Relaxed point defects in MgZn2As2 (P-3m1)

Each is one defect in a periodic cell, named by the atoms that it adds and removes. Nearby atoms may have rearranged, and its site needn't be the most stable one. Unless it was free, the lattice is the bulk crystal's, which may come from another functional.

One Zn vacancy (As24Mg12Zn23), relaxed in r2SCAN+rVV10:
59
Lattice="8.0706 0 -6.6599 -4.0353 6.9893 -6.6599 4.0353 6.9893 6.6599" pbc="T T T"
Zn 2.133 8.237 -9.298
Zn 5.924 8.212 -9.298
Zn 4.028 4.674 -9.153
As 2.018 5.878 -8.262
As 6.046 5.854 -8.291
As 4.035 9.319 -8.232
Mg 2.041 3.531 -6.684
Mg 4.047 7.048 -6.673
Mg 2.063 10.444 -6.673
Mg 5.996 10.465 -6.673
Mg 8.053 0.075 -6.619
Mg 6.127 3.472 -6.619
Mg 8.038 6.937 -6.614
Mg -0.03 7.044 -6.614
As 6.061 1.171 -5.112
As 8.071 4.65 -5.112
As 0.01 4.652 -5.088
As 4.046 4.673 -5.078
As -2.027 8.158 -5.112
As 8.053 11.652 -5.078
As 2.034 8.153 -5.03
As 6.046 8.169 -5.03
As 4.026 11.635 -5.03
Zn 4.055 2.315 -4.211
Zn -2.015 5.849 -4.211
Zn 2.024 5.816 -4.161
Zn 6.091 5.817 -4.176
Zn -0.025 9.289 -4.176
Zn 8.075 9.329 -4.161
Zn 6.04 12.85 -4.176
Zn 4.035 9.319 -4.122
Zn 8.085 4.519 -2.638
Zn 2.038 1.174 -2.515
Zn -0.018 4.672 -2.515
Zn 4.052 4.658 -2.493
Zn 1.994 8.15 -2.46
Zn 6.069 8.136 -2.46
Zn 10.086 8.132 -2.515
Zn -0.009 11.635 -2.493
Zn 4.043 11.672 -2.46
As 0 2.33 -1.648
As 4.064 2.321 -1.631
As 2.019 5.805 -1.594
As 6.099 5.797 -1.602
As 10.067 5.804 -1.631
As -0.047 9.292 -1.602
As 4.035 9.319 -1.569
As 8.087 9.33 -1.594
As 2 12.822 -1.594
Mg 1.961 3.442 0.041
Mg 4.055 6.95 -0.025
Mg 8.132 6.988 0.046
Mg 1.974 10.486 -0.025
As 4.041 4.643 1.582
As 6.042 8.15 1.571
As 2.019 8.166 1.571
Zn 1.995 5.815 2.449
Zn 6.042 5.823 2.499
Zn 4.035 9.319 2.459
